Relaxed surfaces of RbBrF4 (I4/mcm)

Miller indices refer to the conventional cell with roughly a = 6.4 Å, c = 11.5 Å. A slab's termination, or an adsorbate's site, needn't be the most stable one. Unless it was free, the lattice is the bulk crystal's, which may come from another functional.

A (112) slab (6 Br, 24 F and 6 Rb atoms), relaxed in r2SCAN:
36
Lattice="7.3134 0 0 0 9.041 0 0 0 26.8094" pbc="T T F"
F 2.887 2.26 8.001
F 1.967 5.457 9.215
F 1.967 8.104 9.215
F 5.046 2.26 9.569
Br 3.133 2.26 9.824
Rb 6.795 0.069 9.923
Rb 6.795 4.451 9.923
Br 3.108 6.781 9.922
F 1.212 2.26 10.067
F 4.276 5.411 10.643
F 4.276 8.151 10.643
F 0.095 6.781 11.499
F 3.375 2.26 11.776
F 6.584 0.903 12.569
F 6.584 3.617 12.569
F 2.225 6.781 13.18
Rb 3.985 0.026 13.405
Br 0.328 2.26 13.405
Rb 3.985 4.494 13.405
Br 0.328 6.781 13.405
F 5.745 6.781 13.63
F 1.386 0.903 14.241
F 1.386 3.617 14.241
F 4.595 2.26 15.033
F 0.561 6.781 15.31
F 3.694 5.411 16.166
F 3.694 8.151 16.166
F 6.757 2.26 16.743
Rb 1.175 0.069 16.886
Rb 1.175 4.451 16.886
Br 4.862 6.781 16.887
Br 4.837 2.26 16.986
F 2.923 2.26 17.24
F 6.002 5.457 17.594
F 6.002 8.104 17.594
F 5.083 2.26 18.808

A (100) slab (8 Br, 32 F and 8 Rb atoms), relaxed in r2SCAN:
48
Lattice="6.3929 0 0 0 11.4981 0 0 0 27.4048" pbc="T T F"
F 2.131 1.319 8.081
F 4.262 4.43 8.081
F 4.262 7.069 8.081
F 2.131 10.179 8.081
Br 3.151 0 8.951
Rb 0 2.875 8.972
Br 3.242 5.749 8.951
Rb 0 8.624 8.972
F 4.196 1.377 9.839
F 2.197 4.373 9.839
F 2.197 7.126 9.839
F 4.196 10.122 9.839
F 0.929 1.356 11.171
F 5.464 4.393 11.171
F 5.464 7.105 11.171
F 0.929 10.142 11.171
Br 6.366 0 12.133
Rb 3.196 2.875 12.074
Br 0.027 5.749 12.133
Rb 3.196 8.624 12.074
F 5.414 1.352 13.092
F 0.979 4.397 13.092
F 0.979 7.102 13.092
F 5.414 10.146 13.092
F 2.218 1.352 14.312
F 4.175 4.397 14.312
F 4.175 7.102 14.312
F 2.218 10.146 14.312
Br 3.17 0 15.271
Rb 0 2.875 15.331
Br 3.223 5.749 15.271
Rb 0 8.624 15.331
F 4.125 1.356 16.234
F 2.268 4.393 16.234
F 2.268 7.105 16.234
F 4.125 10.142 16.234
F 1 1.377 17.566
F 5.393 4.373 17.566
F 5.393 7.126 17.566
F 1 10.122 17.566
Rb 3.196 2.875 18.432
Rb 3.196 8.624 18.432
Br 6.348 0 18.454
Br 0.045 5.749 18.454
F 5.328 1.319 19.324
F 1.065 4.43 19.324
F 1.065 7.069 19.324
F 5.328 10.179 19.324

A (102) slab (10 Br, 40 F and 10 Rb atoms), relaxed in r2SCAN:
60
Lattice="6.3929 0 0 0 17.1955 0 0 0 27.7429" pbc="T T F"
F 5.429 1.412 8.014
F 0.963 10.01 8.014
F 5.567 8.567 9.292
F 0.826 17.164 9.292
Br 6.334 1.604 9.601
Br 0.059 10.202 9.601
Rb 6.265 5.937 9.674
Rb 0.128 14.535 9.674
F 5.41 3.307 9.915
F 0.983 11.905 9.915
F 2.137 7.426 10.16
F 4.256 16.024 10.16
F 0.942 1.791 11.297
F 4.066 5.983 11.334
F 5.451 10.389 11.297
F 2.327 14.581 11.334
Br 3.145 7.636 11.742
Br 3.248 16.233 11.742
Rb 3.223 3.308 11.792
Rb 3.17 11.906 11.792
F 4.173 0.653 12.137
F 2.22 9.251 12.137
F 0.922 5.113 12.199
F 5.471 13.711 12.199
F 4.178 7.827 13.359
F 2.215 16.425 13.359
F 5.436 3.69 13.544
F 0.957 12.288 13.544
Rb 0.061 1.013 13.871
Br 0 5.312 13.871
Rb 6.332 9.611 13.871
Br 0 13.909 13.871
F 0.957 6.934 14.199
F 5.436 15.531 14.199
F 2.215 2.796 14.384
F 4.178 11.394 14.384
F 5.471 5.51 15.544
F 0.922 14.108 15.544
F 4.173 1.372 15.606
F 2.22 9.97 15.606
Br 3.248 2.988 16.001
Rb 3.17 7.315 15.951
Br 3.145 11.585 16.001
Rb 3.223 15.913 15.951
F 0.942 0.235 16.446
F 2.327 4.64 16.409
F 5.451 8.833 16.446
F 4.066 13.238 16.409
F 4.256 3.197 17.582
F 2.137 11.795 17.582
F 0.983 7.316 17.828
F 5.41 15.914 17.828
Br 6.334 0.421 18.142
Rb 0.128 4.686 18.069
Br 0.059 9.019 18.142
Rb 6.265 13.284 18.069
F 0.826 2.057 18.451
F 5.567 10.654 18.451
F 5.429 0.614 19.729
F 0.963 9.212 19.729
